Relaxed structures from a DFT study of an O vacancy near the interface of amorphous SiO2 on amorphous InGaZnO4 (model 2)

They can include metastable forms and reference structures, such as a clean host or a free molecule. Learned potentials proposed many of the starting structures, and made any amorphous part.

A periodic cell (Ga20In20O149Si35Zn20, charge +2), relaxed in r2SCAN:
244
Lattice="11 0 0 0 11 0 0 0 26.7144" pbc="T T T"
In 8.352 5.822 0.066
O 1.303 7.004 0.069
In 10.984 9.142 0.054
O 7.018 1.479 0.192
O 3.535 9.13 0.156
Zn 8.993 1.197 0.252
O 7.266 3.985 0.546
Zn 10.709 3.481 0.571
O 6.703 6.954 0.78
O 6.823 9.524 0.888
Zn 5.898 0.195 0.98
O 9.739 10.611 1.022
Ga 2.542 10.573 1.114
Zn 2.76 7.683 1.254
O 9.814 7.857 1.262
Zn 2.358 2.619 1.67
O 3.952 6.314 1.743
Zn 0.002 6.354 1.654
O 4.223 0.108 1.79
O 1.477 9.187 1.831
O 9.578 2.486 1.892
O 0.991 4.197 1.921
O 1.614 0.908 2.149
O 9.125 5.47 2.149
In 8.529 9.234 2.228
Zn 10.572 0.754 2.457
In 7.931 3.594 2.604
In 5.752 6.701 2.632
O 3.421 3.364 3.027
O 1.267 6.786 3.082
In 2.818 5.334 3.222
O 6.626 2.116 3.306
Ga 4.543 10.275 3.44
O 7.513 7.742 3.491
Ga 1.581 8.558 3.649
O 8.955 10.782 3.578
In 0.087 3.62 3.701
O 6.841 5.16 3.674
O 3.51 8.769 3.706
O 6.358 10.266 3.698
Ga 8.605 6.159 3.917
Zn 4.816 2.432 3.963
Zn 1.972 0.872 4.219
Ga 7.379 0.756 4.314
O 0.219 1.679 4.279
O 4.471 6.281 4.419
O 3.884 0.646 4.473
O 9.331 4.338 4.487
O 0.887 10.02 4.659
Zn 10.156 0.161 5.13
O 1.559 4.651 5.083
Zn 6.846 8.828 5.075
Ga 5.784 5.155 5.326
O 9.633 7.117 5.254
O 8.689 1.442 5.509
O 4.621 3.671 5.546
O 1.829 7.749 5.534
Ga 3.75 7.726 5.472
O 5.062 9.033 5.95
O 6.193 0.999 6.137
Ga 2.845 3.652 6.104
O 6.678 6.705 6.135
O 2.453 1.823 6.228
In 0.364 6.193 6.163
O 8.211 9.636 6.335
In 9.104 3.283 6.414
O 7.09 4.166 6.39
Ga 1.146 9.423 6.449
In 4.333 0.089 6.502
Ga 9.16 8.164 6.85
O 0.007 0.009 7.041
O 4.021 6.691 7.042
Zn 7.885 0.412 7.069
O 2.717 9.884 7.237
Ga 0.999 1.588 7.325
Zn 6.183 2.663 7.282
O 9.563 5.234 7.308
Ga 7.719 5.716 7.346
O 10.974 3.072 7.364
O 10.951 8.304 7.414
Zn 5.65 7.747 7.494
O 2.905 4.084 7.875
O 8.092 2.091 8.075
O 1.127 6.022 8.174
O 8.259 7.397 8.26
Ga 3.048 5.928 8.383
O 4.428 0.594 8.571
Zn 3.394 2.451 8.83
Zn 0.023 4.463 8.782
O 1.653 1.362 9.043
O 5.476 2.987 9.035
O 5.472 8.775 9.028
Zn 10.659 10.82 9.008
O 7.165 5.231 9.063
Ga 0.685 7.708 9.196
In 3.538 9.668 9.169
O 2.617 7.659 9.534
Ga 8.629 2.554 9.784
O 4.204 5.69 9.843
Ga 8.74 6.102 9.764
O 10.049 1.377 9.949
O 0.637 9.493 9.887
Ga 5.678 4.572 9.961
O 9.457 4.254 10.16
O 10.355 6.956 10.191
In 5.24 1.275 10.489
Ga 0.72 1.989 10.505
In 6.794 8.697 10.585
O 3.634 2.584 10.794
O 1.028 3.811 10.76
O 3.435 10.539 11.044
O 7.409 2.024 11.071
O 7.869 6.91 11.184
Ga 3.667 7.021 11.155
O 8.565 9.558 11.389
O 5.998 10.559 11.379
Ga 2.731 3.884 11.633
In 1.501 10.079 11.711
O 5.907 4.59 11.785
Zn 10.529 4.606 11.942
O 5.285 7.78 11.896
O 0.869 1.078 12.06
O 2.956 5.637 12.238
In 9.61 7.895 12.198
In 7.694 0.258 12.347
O 2.671 8.222 12.278
Zn 6.974 3.245 12.69
In 6.715 6.235 12.834
O 10.748 6.267 12.814
In 4.302 9.617 12.819
Zn 1.438 6.974 13.179
O 0.242 9.062 13.218
O 6.168 1.7 13.421
O 2.579 3.35 13.382
O 8.106 4.627 13.524
O 10.366 3.399 13.608
O 8.962 0.655 13.819
O 8.142 7.501 13.806
O 2.375 10.479 13.766
In 0.969 2.018 13.896
In 3.437 4.992 14.277
O 5.516 10.384 14.254
O 5.256 6.134 14.402
Si 1.077 9.808 14.442
Si 9.205 4.023 14.595
Si 5.593 0.922 14.738
O 0.134 0.025 14.987
O 2.133 6.421 15.066
Si 9.487 10.922 15.129
O 4.148 1.518 15.203
Si 8.139 8.041 15.335
O 8.958 9.419 15.288
O 8.328 2.959 15.442
O 3.983 8.173 15.531
O 1.646 2.449 15.726
O 9.875 4.97 15.745
Si 5.267 7.189 15.677
O 1.38 8.825 15.672
O 6.569 8.1 15.755
O 6.578 1.115 16.022
Si 2.487 7.707 16.015
Si 3.169 2.373 16.142
O 3.876 3.948 16.157
O 9.148 0.701 16.49
Si 7.965 1.795 16.501
O 8.82 7.163 16.484
O 5.053 6.205 16.944
Si 9.406 5.79 17.074
Si 4.649 4.719 17.426
O 2.534 7.518 17.6
O 3.171 1.922 17.677
O 5.933 3.88 17.834
O 8.279 4.992 17.911
O 7.946 2.355 18.012
O 10.559 6.176 18.142
O 0.743 0.784 18.412
Si 7.403 3.784 18.514
O 3.643 4.791 18.659
Si 2.018 1.766 18.795
Si 2.577 7.913 19.173
O 1.398 3.18 19.274
O 9.855 9.787 19.265
O 2.989 9.45 19.445
Si 10.853 0.055 19.569
Si 10.852 6.551 19.701
O 1.135 7.523 19.765
O 2.885 1.079 19.981
O 3.661 7.034 19.969
O 7.35 3.835 20.124
Si 3.796 5.445 20.143
O 9.935 1.143 20.373
O 9.691 7.43 20.435
O 0.109 5.15 20.498
Si 2.556 10.595 20.517
Si 9.29 8.992 20.607
O 0.958 10.496 20.63
Si 1.251 4.005 20.658
O 5.247 5.226 20.749
O 2.642 4.759 21.033
O 7.699 9.045 20.98
Si 6.49 4.428 21.361
Si 9.393 0.593 21.805
O 0.974 2.91 21.822
O 7.77 0.541 21.915
O 9.817 9.979 21.852
O 3.196 10.481 21.971
O 7.356 5.45 22.239
Si 7.243 10.012 22.227
O 5.884 3.229 22.262
O 5.653 9.863 22.332
O 10.029 1.523 22.966
Si 4.4 10.603 23.009
Si 0.443 2.285 23.195
O 4.888 1.085 23.424
O 9.614 4.988 23.44
O 8.815 7.395 23.376
Si 8.244 5.874 23.51
Si 5.33 2.614 23.621
O 7.833 9.729 23.73
O 1.372 1.231 24.042
O 3.973 3.348 24.203
O 0.447 3.477 24.292
O 0.932 6.015 24.383
Si 8.866 8.662 24.377
O 3.858 9.9 24.358
Si 10.763 4.903 24.535
O 6.475 2.823 24.774
O 10.305 9.173 24.843
O 7.519 5.635 24.912
O 3.162 7.358 24.938
Si 3.988 8.685 25.384
Si 2.056 6.321 25.499
O 5.565 8.329 25.471
Si 1.194 1.272 25.655
Si 3.493 3.492 25.728
O 8.158 8.165 25.797
O 2.78 4.917 25.969
O 10.212 4.947 26.102
O 10.774 1.82 26.231
O 2.391 2.339 26.274
O 1.501 10.808 26.28
Si 6.392 2.928 26.387
Si 6.735 8.283 26.547
O 4.781 3.161 26.705

A periodic cell (Ga20In20O149Si35Zn20, charge +1, net moment 1 μB), relaxed in r2SCAN:
244
Lattice="11 0 0 0 11 0 0 0 26.7144" pbc="T T T"
In 8.356 5.852 0.11
O 1.301 7.008 0.056
O 3.522 9.124 0.147
In 10.979 9.125 0.052
O 6.993 1.486 0.172
Zn 8.966 1.181 0.262
O 7.242 4.005 0.55
Zn 10.664 3.464 0.574
O 6.693 6.983 0.785
O 6.82 9.552 0.893
Zn 5.902 0.228 1.042
O 9.736 10.593 1.021
Ga 2.524 10.577 1.102
O 9.782 7.816 1.222
Zn 2.755 7.677 1.26
Zn 2.299 2.635 1.689
Zn 10.997 6.329 1.662
O 4.2 0.109 1.783
O 9.504 2.459 1.837
O 3.952 6.314 1.751
O 1.458 9.178 1.796
O 0.934 4.207 1.91
O 1.59 0.908 2.116
O 9.104 5.463 2.175
In 8.531 9.232 2.238
Zn 10.549 0.777 2.452
In 7.912 3.596 2.62
In 5.741 6.729 2.651
O 3.398 3.386 3.011
O 1.268 6.788 3.069
O 6.588 2.116 3.287
In 2.829 5.354 3.257
Ga 4.512 10.285 3.44
O 7.505 7.755 3.503
Ga 1.572 8.564 3.631
O 8.926 10.799 3.585
O 6.815 5.17 3.692
O 3.505 8.758 3.67
O 6.328 10.286 3.685
In 0.094 3.687 3.751
Zn 4.783 2.449 3.952
Ga 8.584 6.161 3.953
Zn 1.921 0.857 4.222
O 0.193 1.717 4.217
Ga 7.34 0.774 4.332
O 4.454 6.295 4.447
O 3.844 0.671 4.453
O 9.298 4.342 4.513
O 0.91 10.033 4.588
Zn 10.136 0.216 5.113
O 1.556 4.666 5.118
Zn 6.827 8.862 5.072
Ga 5.761 5.157 5.344
O 9.6 7.122 5.299
O 8.647 1.48 5.514
O 1.804 7.782 5.526
Ga 3.715 7.755 5.474
O 4.592 3.664 5.56
O 5.027 9.062 5.93
O 6.172 1.001 6.136
Ga 2.805 3.611 6.133
In 0.364 6.245 6.199
O 6.654 6.714 6.162
O 2.404 1.794 6.294
In 9.101 3.293 6.45
O 7.073 4.187 6.415
Ga 1.092 9.49 6.439
O 8.15 9.639 6.363
In 4.281 0.135 6.484
Ga 9.154 8.213 6.881
O 10.973 10.988 6.887
Zn 7.9 0.427 7.091
O 3.978 6.747 7.064
O 2.694 9.9 7.229
Zn 6.158 2.666 7.257
Ga 0.92 1.462 7.414
O 10.944 3.008 7.445
O 9.541 5.236 7.383
Ga 7.7 5.737 7.368
O 10.958 8.289 7.43
Zn 5.624 7.787 7.464
O 2.896 4.105 7.889
O 8.062 2.112 8.112
O 1.113 6.04 8.238
O 8.261 7.436 8.309
Ga 3.021 5.939 8.378
O 4.434 0.61 8.569
Zn 3.366 2.472 8.841
Zn 0.028 4.447 8.78
O 5.467 3.02 9.02
O 5.454 8.8 9.01
O 1.698 1.37 9.083
O 7.142 5.281 9.1
In 3.529 9.702 9.14
Ga 0.661 7.766 9.213
O 2.585 7.739 9.582
Ga 8.584 2.604 9.81
O 4.179 5.729 9.843
Ga 8.749 6.124 9.761
Ga 5.646 4.596 9.956
O 0.512 9.515 10.016
O 9.972 1.407 10.074
O 9.432 4.285 10.204
O 10.357 6.982 10.243
Zn 9.916 10.518 10.151
In 5.263 1.284 10.432
Ga 0.701 1.936 10.49
In 6.801 8.703 10.519
O 3.684 2.616 10.815
O 1.009 3.765 10.797
O 7.358 2.049 11.11
Ga 3.656 7.044 11.149
O 3.487 10.535 11.056
O 7.898 6.986 11.198
O 8.646 9.651 11.315
O 6.033 10.548 11.371
Ga 2.715 3.873 11.633
In 1.577 10.06 11.727
O 5.898 4.651 11.789
Zn 10.525 4.59 11.941
O 5.302 7.799 11.884
O 0.864 1.039 12.072
O 2.951 5.636 12.238
In 9.667 7.866 12.207
O 2.705 8.215 12.34
In 7.58 0.314 12.46
Zn 6.952 3.308 12.68
In 6.726 6.289 12.821
In 4.349 9.614 12.818
O 10.768 6.228 12.869
Zn 1.463 6.942 13.19
O 0.251 9.058 13.241
O 2.595 3.346 13.395
O 6.19 1.778 13.51
O 10.342 3.374 13.621
O 8.105 4.67 13.552
O 8.984 0.589 13.822
O 8.156 7.588 13.792
O 2.405 10.47 13.792
In 0.975 2.022 13.884
O 5.601 10.424 14.222
In 3.477 4.994 14.255
O 5.281 6.155 14.405
Si 1.098 9.801 14.454
Si 9.197 4.022 14.604
Si 5.611 0.943 14.786
O 0.159 0.018 15.012
O 2.178 6.409 15.087
O 4.15 1.484 15.244
Si 9.518 10.917 15.161
Si 8.159 8.056 15.346
O 8.293 2.966 15.443
O 8.987 9.425 15.391
O 4.01 8.187 15.556
O 1.649 2.445 15.723
Si 5.288 7.194 15.688
O 1.399 8.815 15.685
O 9.892 4.927 15.776
O 6.588 8.11 15.769
Si 2.513 7.704 16.024
O 6.588 1.101 16.08
Si 3.168 2.379 16.147
O 3.9 3.942 16.153
O 9.182 0.742 16.496
Si 7.976 1.809 16.521
O 8.824 7.125 16.459
O 5.081 6.199 16.947
Si 9.416 5.772 17.083
Si 4.661 4.716 17.428
O 2.557 7.518 17.612
O 3.169 1.947 17.687
O 5.938 3.877 17.86
O 8.283 5 17.938
O 7.966 2.369 18.032
O 10.566 6.183 18.145
O 0.746 0.791 18.404
Si 7.41 3.791 18.541
O 3.642 4.805 18.65
Si 2.012 1.779 18.797
Si 2.586 7.92 19.181
O 1.387 3.191 19.272
O 9.855 9.793 19.251
O 3.001 9.457 19.449
Si 10.854 0.059 19.56
Si 10.857 6.562 19.704
O 1.139 7.537 19.764
O 2.88 1.091 19.98
O 3.662 7.038 19.983
O 7.361 3.839 20.149
Si 3.799 5.447 20.141
O 9.938 1.153 20.355
O 9.692 7.442 20.428
O 0.115 5.165 20.502
Si 2.557 10.604 20.518
Si 9.287 9.004 20.599
O 0.96 10.496 20.617
Si 1.249 4.011 20.662
O 5.254 5.226 20.734
O 2.646 4.756 21.028
O 7.696 9.056 20.964
Si 6.485 4.43 21.38
Si 9.385 0.608 21.787
O 0.968 2.913 21.816
O 9.816 9.997 21.833
O 7.761 0.554 21.876
O 3.197 10.497 21.969
Si 7.238 10.027 22.212
O 5.86 3.228 22.259
O 7.331 5.454 22.269
O 5.649 9.871 22.315
O 10.011 1.542 22.946
Si 4.401 10.606 23.013
Si 0.428 2.295 23.194
O 4.899 1.084 23.428
O 9.605 5.02 23.439
O 8.778 7.423 23.364
Si 8.231 5.896 23.533
Si 5.318 2.62 23.632
O 7.841 9.766 23.708
O 1.354 1.237 24.029
O 3.952 3.34 24.198
O 0.427 3.491 24.277
O 3.85 9.893 24.345
O 0.927 6.019 24.376
Si 8.853 8.685 24.376
Si 10.749 4.917 24.541
O 6.465 2.854 24.77
O 10.303 9.171 24.83
O 7.529 5.665 24.942
O 3.163 7.355 24.92
Si 3.982 8.683 25.383
Si 2.053 6.326 25.493
O 5.561 8.343 25.466
Si 1.179 1.269 25.649
Si 3.474 3.488 25.728
O 8.137 8.213 25.787
O 2.775 4.921 25.956
O 10.2 4.95 26.101
O 10.753 1.811 26.206
O 2.368 2.343 26.258
O 1.498 10.803 26.252
Si 6.38 2.944 26.392
Si 6.724 8.312 26.556
O 4.765 3.162 26.696

A periodic cell (Ga20In20O149Si35Zn20), relaxed in r2SCAN:
244
Lattice="11 0 0 0 11 0 0 0 26.7144" pbc="T T T"
O 7.002 1.47 0.136
In 8.407 5.811 0.083
In 0.014 9.057 0.066
Zn 9.029 1.178 0.23
O 3.537 9.065 0.151
O 7.261 3.976 0.521
Zn 10.732 3.533 0.619
O 6.729 6.945 0.762
O 6.827 9.521 0.906
Zn 5.919 0.212 0.998
O 9.759 10.571 1.004
Ga 2.567 10.534 1.1
Zn 2.679 7.573 1.238
O 9.752 7.83 1.289
Zn 2.363 2.585 1.732
O 3.985 6.264 1.699
O 4.249 0.063 1.793
O 9.535 2.425 1.783
O 1.457 9.196 1.808
O 1.022 4.1 2.013
O 1.648 0.871 2.136
O 9.08 5.362 2.091
Zn 10.726 6.577 2.347
In 8.516 9.244 2.269
Zn 10.598 0.763 2.419
In 7.907 3.485 2.576
In 5.734 6.717 2.613
O 1.508 6.854 2.927
O 3.536 3.35 2.984
In 2.864 5.276 3.204
O 6.596 2.03 3.291
O 7.487 7.694 3.49
Ga 4.576 10.284 3.467
O 6.766 5.111 3.649
Ga 1.65 8.609 3.633
O 8.956 10.803 3.582
O 3.559 8.771 3.693
In 0.082 3.675 3.814
Ga 8.505 6.027 3.84
O 6.378 10.22 3.767
Zn 4.832 2.421 4.032
Zn 1.939 0.85 4.234
O 0.2 1.69 4.21
Ga 7.371 0.721 4.364
O 9.159 4.122 4.404
O 4.452 6.295 4.43
O 10.088 6.772 4.414
O 3.863 0.654 4.479
O 0.942 10.044 4.596
Zn 10.136 0.214 5.118
O 1.564 4.679 5.083
Zn 6.91 8.751 5.164
Ga 5.75 5.194 5.338
O 1.809 7.804 5.526
Ga 3.727 7.753 5.467
O 8.632 1.444 5.56
O 4.591 3.686 5.603
O 5.02 9.066 5.971
Ga 2.784 3.658 6.133
O 6.665 6.797 6.119
O 6.134 1.064 6.173
In 0.221 6.413 6.151
O 2.384 1.841 6.287
In 9.02 3.318 6.417
O 7.051 4.289 6.43
Ga 1.077 9.501 6.447
O 8.132 9.665 6.395
In 4.29 0.118 6.508
O 10.997 0.022 6.873
O 4.002 6.721 7.047
O 9.543 5.362 7.15
Zn 7.847 0.467 7.156
Zn 6.104 2.755 7.236
Ga 7.741 5.89 7.338
O 2.675 9.916 7.254
Ga 0.896 1.52 7.395
O 10.866 3.042 7.424
O 10.877 8.322 7.409
Zn 5.597 7.817 7.491
O 2.83 4.136 7.902
Ga 9.066 9.053 7.877
O 8.027 2.215 8.1
O 1.082 6.098 8.184
Ga 2.991 5.977 8.363
O 8.176 7.477 8.427
O 4.4 0.631 8.588
Zn 0.028 4.51 8.698
Zn 3.325 2.507 8.864
O 5.41 3.064 9.004
O 1.64 1.441 9.079
O 7.182 5.26 9.061
O 5.425 8.808 9.055
Ga 0.646 7.811 9.2
In 3.504 9.724 9.161
O 2.574 7.744 9.558
Zn 9.708 10.448 9.738
Ga 8.598 2.645 9.784
O 4.188 5.772 9.814
Ga 8.713 6.155 9.805
Ga 5.657 4.641 9.924
O 0.476 9.545 10.028
O 9.472 4.328 10.137
O 9.899 1.382 10.155
O 10.345 7.004 10.231
In 5.261 1.323 10.421
Ga 0.622 1.934 10.503
In 6.837 8.762 10.523
O 3.682 2.629 10.837
O 1.001 3.764 10.819
O 7.338 2.127 11.075
Ga 3.666 7.066 11.134
O 3.454 10.571 11.06
O 7.888 7.007 11.237
O 8.65 9.67 11.408
O 6.047 10.611 11.365
Ga 2.699 3.877 11.646
In 1.523 10.097 11.72
O 5.891 4.699 11.765
Zn 10.557 4.648 11.905
O 5.306 7.839 11.881
O 0.879 1.084 12.097
O 2.951 5.656 12.22
In 9.657 7.924 12.213
O 2.704 8.243 12.307
In 7.688 0.382 12.357
Zn 6.902 3.335 12.671
In 6.706 6.325 12.833
In 4.342 9.66 12.787
O 10.758 6.272 12.853
Zn 1.446 7.011 13.166
O 0.271 9.053 13.282
O 2.578 3.39 13.419
O 6.209 1.764 13.476
O 10.329 3.433 13.611
O 8.061 4.687 13.553
O 8.977 0.672 13.839
O 8.163 7.57 13.829
O 2.407 10.488 13.79
In 0.945 2.071 13.891
In 3.447 5.051 14.25
O 5.536 10.426 14.251
O 5.259 6.194 14.417
Si 1.11 9.834 14.471
Si 9.173 4.063 14.59
Si 5.612 0.954 14.758
O 0.155 0.049 15.007
O 2.154 6.47 15.077
O 4.167 1.553 15.215
Si 9.513 10.957 15.15
Si 8.158 8.086 15.361
O 8.969 9.467 15.362
O 8.299 3 15.45
O 4.006 8.214 15.604
O 1.64 2.457 15.733
Si 5.284 7.223 15.709
O 1.412 8.882 15.732
O 9.857 4.99 15.755
O 6.588 8.131 15.792
Si 2.502 7.741 16.042
O 6.59 1.12 16.057
Si 3.168 2.407 16.131
O 3.872 3.984 16.154
O 9.181 0.765 16.501
Si 7.973 1.829 16.508
O 8.839 7.198 16.507
O 5.09 6.217 16.964
Si 9.398 5.809 17.083
Si 4.649 4.736 17.428
O 2.534 7.504 17.625
O 3.181 1.945 17.667
O 5.918 3.88 17.854
O 8.249 5.031 17.913
O 7.956 2.39 18.022
O 10.554 6.165 18.159
O 0.759 0.781 18.407
Si 7.395 3.81 18.524
O 3.637 4.822 18.656
Si 2.031 1.769 18.785
Si 2.57 7.916 19.191
O 1.41 3.184 19.259
O 9.876 9.776 19.262
O 2.989 9.453 19.448
Si 10.865 0.053 19.565
Si 10.852 6.545 19.715
O 1.124 7.533 19.778
O 2.904 1.079 19.966
O 3.645 7.043 20.002
O 7.362 3.861 20.133
Si 3.801 5.453 20.149
O 9.938 1.141 20.354
O 9.686 7.425 20.439
O 0.13 5.145 20.504
Si 2.568 10.603 20.524
Si 9.297 8.992 20.61
O 0.971 10.511 20.633
Si 1.267 3.99 20.658
O 5.266 5.255 20.726
O 2.661 4.74 21.035
O 7.706 9.06 20.973
Si 6.495 4.454 21.371
Si 9.407 0.598 21.797
O 0.996 2.867 21.788
O 9.832 9.984 21.84
O 7.784 0.552 21.895
O 3.208 10.48 21.973
O 5.86 3.255 22.243
Si 7.253 10.027 22.229
O 7.355 5.474 22.25
O 5.662 9.892 22.324
O 10.05 1.524 22.948
Si 4.409 10.621 23.022
Si 0.472 2.276 23.189
O 4.874 1.119 23.39
O 9.632 5.009 23.404
O 8.816 7.422 23.365
Si 8.267 5.893 23.518
Si 5.308 2.648 23.615
O 7.855 9.752 23.718
O 1.397 1.232 24.035
O 3.957 3.387 24.185
O 0.48 3.497 24.231
O 0.956 6.023 24.284
Si 8.882 8.681 24.386
O 3.895 9.926 24.376
Si 10.789 4.914 24.503
O 6.469 2.846 24.742
O 3.237 7.362 24.811
O 10.321 9.184 24.841
O 7.559 5.652 24.92
Si 2.07 6.394 25.399
Si 4.016 8.675 25.379
O 5.601 8.35 25.461
Si 1.223 1.285 25.663
Si 3.476 3.544 25.72
O 8.175 8.194 25.794
O 2.766 4.979 25.924
O 10.241 4.93 26.051
O 10.803 1.849 26.203
O 2.396 2.382 26.256
O 1.55 10.822 26.261
Si 6.386 2.933 26.364
O 1.315 7.171 26.598
Si 6.756 8.284 26.559
O 4.779 3.199 26.667

A periodic cell (Ga20In20O149Si35Zn20, charge +2), relaxed in r2SCAN:
244
Lattice="11 0 0 0 11 0 0 0 26.7144" pbc="T T T"
In 8.335 5.845 0.079
O 1.297 7.019 0.066
In 10.977 9.161 0.063
O 7.001 1.501 0.19
O 3.541 9.148 0.153
Zn 8.973 1.217 0.262
O 7.244 4.011 0.549
Zn 10.684 3.498 0.568
O 6.689 6.981 0.792
O 6.823 9.55 0.89
Zn 5.891 0.216 0.991
O 9.732 10.633 1.034
Ga 2.536 10.594 1.102
Zn 2.764 7.697 1.242
O 9.805 7.877 1.273
Zn 2.328 2.65 1.681
Zn 10.996 6.367 1.651
O 4.211 0.133 1.784
O 3.947 6.331 1.756
O 1.478 9.195 1.802
O 9.537 2.508 1.869
O 0.96 4.23 1.912
O 1.607 0.927 2.126
O 9.104 5.493 2.166
In 8.526 9.264 2.243
Zn 10.569 0.798 2.445
In 7.911 3.623 2.611
In 5.74 6.737 2.651
O 3.387 3.399 3.039
O 1.254 6.801 3.087
In 2.812 5.37 3.247
O 6.596 2.154 3.308
Ga 4.521 10.306 3.437
O 7.5 7.774 3.507
Ga 1.582 8.578 3.626
O 8.927 10.818 3.597
In 0.078 3.687 3.714
O 6.823 5.189 3.692
O 3.517 8.777 3.681
O 6.336 10.306 3.691
Ga 8.589 6.188 3.94
Zn 4.788 2.468 3.963
Zn 1.934 0.875 4.22
O 0.204 1.733 4.224
Ga 7.348 0.797 4.326
O 4.454 6.305 4.443
O 3.855 0.686 4.459
O 9.323 4.384 4.518
O 0.924 10.045 4.587
Zn 10.147 0.234 5.107
O 1.534 4.678 5.119
Zn 6.828 8.881 5.073
Ga 5.763 5.173 5.341
O 9.605 7.147 5.293
O 8.657 1.506 5.508
O 1.809 7.79 5.531
Ga 3.722 7.769 5.471
O 4.593 3.684 5.573
O 5.036 9.074 5.939
O 6.178 1.018 6.134
Ga 2.797 3.632 6.128
In 0.361 6.259 6.191
O 6.659 6.729 6.154
O 2.408 1.814 6.292
In 9.11 3.312 6.444
O 7.086 4.202 6.402
Ga 1.102 9.502 6.434
O 8.151 9.657 6.371
In 4.291 0.144 6.484
O 10.979 0 6.877
Ga 9.161 8.232 6.876
Zn 7.909 0.451 7.073
O 3.985 6.757 7.059
Zn 6.161 2.688 7.245
O 2.702 9.912 7.23
Ga 0.922 1.474 7.407
O 10.943 3.018 7.448
O 9.558 5.253 7.361
Ga 7.715 5.753 7.351
O 10.96 8.305 7.421
Zn 5.632 7.792 7.464
O 2.885 4.125 7.885
O 8.06 2.119 8.109
O 1.11 6.055 8.224
O 8.27 7.443 8.292
Ga 3.018 5.96 8.371
O 4.443 0.616 8.567
Zn 3.363 2.487 8.83
Zn 0.04 4.455 8.784
O 5.461 3.04 9.003
O 5.465 8.805 9.008
O 1.704 1.375 9.072
O 7.147 5.291 9.077
In 3.542 9.71 9.14
Ga 0.651 7.779 9.208
O 2.575 7.753 9.572
Ga 8.581 2.604 9.81
O 4.184 5.754 9.83
Ga 8.743 6.13 9.756
Ga 5.648 4.616 9.939
O 0.482 9.519 10.023
O 9.976 1.413 10.057
O 9.427 4.287 10.191
O 10.35 6.982 10.232
Zn 9.908 10.541 10.238
In 5.274 1.312 10.421
Ga 0.707 1.935 10.48
In 6.782 8.706 10.54
O 3.682 2.62 10.8
O 1.006 3.767 10.777
O 7.351 2.045 11.103
O 3.478 10.521 11.056
Ga 3.647 7.042 11.152
O 7.885 6.99 11.186
O 8.617 9.646 11.33
O 6.018 10.564 11.338
Ga 2.709 3.869 11.629
In 1.57 10.051 11.72
O 5.909 4.658 11.764
Zn 10.518 4.582 11.938
O 5.29 7.81 11.89
O 0.856 1.034 12.059
O 2.952 5.628 12.231
In 9.657 7.861 12.208
O 2.689 8.204 12.336
In 7.511 0.302 12.506
Zn 6.963 3.318 12.668
In 6.721 6.286 12.821
In 4.32 9.606 12.838
O 10.763 6.225 12.852
Zn 1.458 6.926 13.197
O 0.235 9.061 13.219
O 2.583 3.335 13.382
O 6.152 1.817 13.503
O 8.115 4.679 13.528
O 10.34 3.378 13.61
O 8.979 0.596 13.792
O 8.147 7.59 13.778
O 2.396 10.457 13.782
In 0.961 2.015 13.879
O 5.634 10.452 14.17
In 3.464 4.974 14.262
O 5.269 6.142 14.387
Si 1.081 9.794 14.441
Si 9.196 4.031 14.595
Si 5.597 0.964 14.78
O 0.147 0.018 14.988
O 2.17 6.4 15.081
Si 9.504 10.926 15.14
O 4.126 1.458 15.247
Si 8.146 8.06 15.335
O 8.283 2.975 15.419
O 8.962 9.438 15.362
O 3.998 8.185 15.517
O 1.636 2.441 15.714
Si 5.273 7.186 15.669
O 6.572 8.103 15.744
O 1.38 8.801 15.663
O 9.885 4.939 15.765
Si 2.505 7.703 16.013
O 6.582 1.115 16.064
O 3.891 3.925 16.147
Si 3.151 2.365 16.152
O 8.823 7.138 16.444
O 9.175 0.754 16.471
Si 7.972 1.823 16.508
O 5.055 6.193 16.926
Si 9.407 5.783 17.076
Si 4.648 4.711 17.423
O 2.562 7.536 17.598
O 3.148 1.94 17.69
O 5.929 3.878 17.85
O 8.263 5.013 17.916
O 7.967 2.382 18.017
O 10.551 6.19 18.143
O 0.727 0.796 18.415
Si 7.402 3.8 18.53
O 3.629 4.805 18.643
Si 1.995 1.78 18.808
Si 2.583 7.929 19.173
O 1.376 3.196 19.278
O 9.836 9.802 19.267
O 2.996 9.465 19.448
Si 10.842 0.062 19.576
Si 10.85 6.571 19.702
O 1.133 7.544 19.746
O 2.865 1.095 19.991
O 3.657 7.041 19.97
O 7.359 3.846 20.137
Si 3.792 5.451 20.133
O 9.933 1.157 20.379
O 9.69 7.449 20.436
O 0.109 5.175 20.502
Si 2.548 10.604 20.522
Si 9.281 9.007 20.616
O 0.951 10.489 20.623
Si 1.242 4.022 20.664
O 5.249 5.228 20.721
O 2.642 4.764 21.026
O 7.692 9.056 20.988
Si 6.485 4.443 21.367
Si 9.384 0.61 21.811
O 0.96 2.931 21.827
O 7.761 0.555 21.911
O 9.811 9.997 21.855
O 3.188 10.495 21.974
O 7.337 5.475 22.245
Si 7.234 10.027 22.234
O 5.87 3.248 22.264
O 5.645 9.878 22.33
O 10.014 1.545 22.969
Si 4.394 10.62 23.012
Si 0.427 2.309 23.203
O 4.883 1.102 23.419
O 9.599 5.014 23.44
O 8.798 7.419 23.378
Si 8.229 5.898 23.518
Si 5.318 2.633 23.626
O 7.827 9.752 23.736
O 1.359 1.255 24.041
O 3.958 3.361 24.202
O 0.428 3.502 24.295
O 0.921 6.036 24.38
Si 8.857 8.681 24.387
O 3.854 9.916 24.357
Si 10.747 4.929 24.538
O 6.462 2.847 24.775
O 7.506 5.657 24.918
O 3.158 7.375 24.934
O 10.297 9.189 24.85
Si 3.989 8.7 25.383
Si 2.048 6.34 25.496
O 5.566 8.346 25.468
Si 1.183 1.29 25.657
Si 3.478 3.508 25.729
O 8.15 8.181 25.804
O 2.772 4.937 25.963
O 10.195 4.975 26.103
O 10.761 1.834 26.23
O 2.374 2.361 26.272
O 1.496 10.823 26.266
Si 6.377 2.95 26.391
Si 6.728 8.306 26.556
O 4.765 3.179 26.705
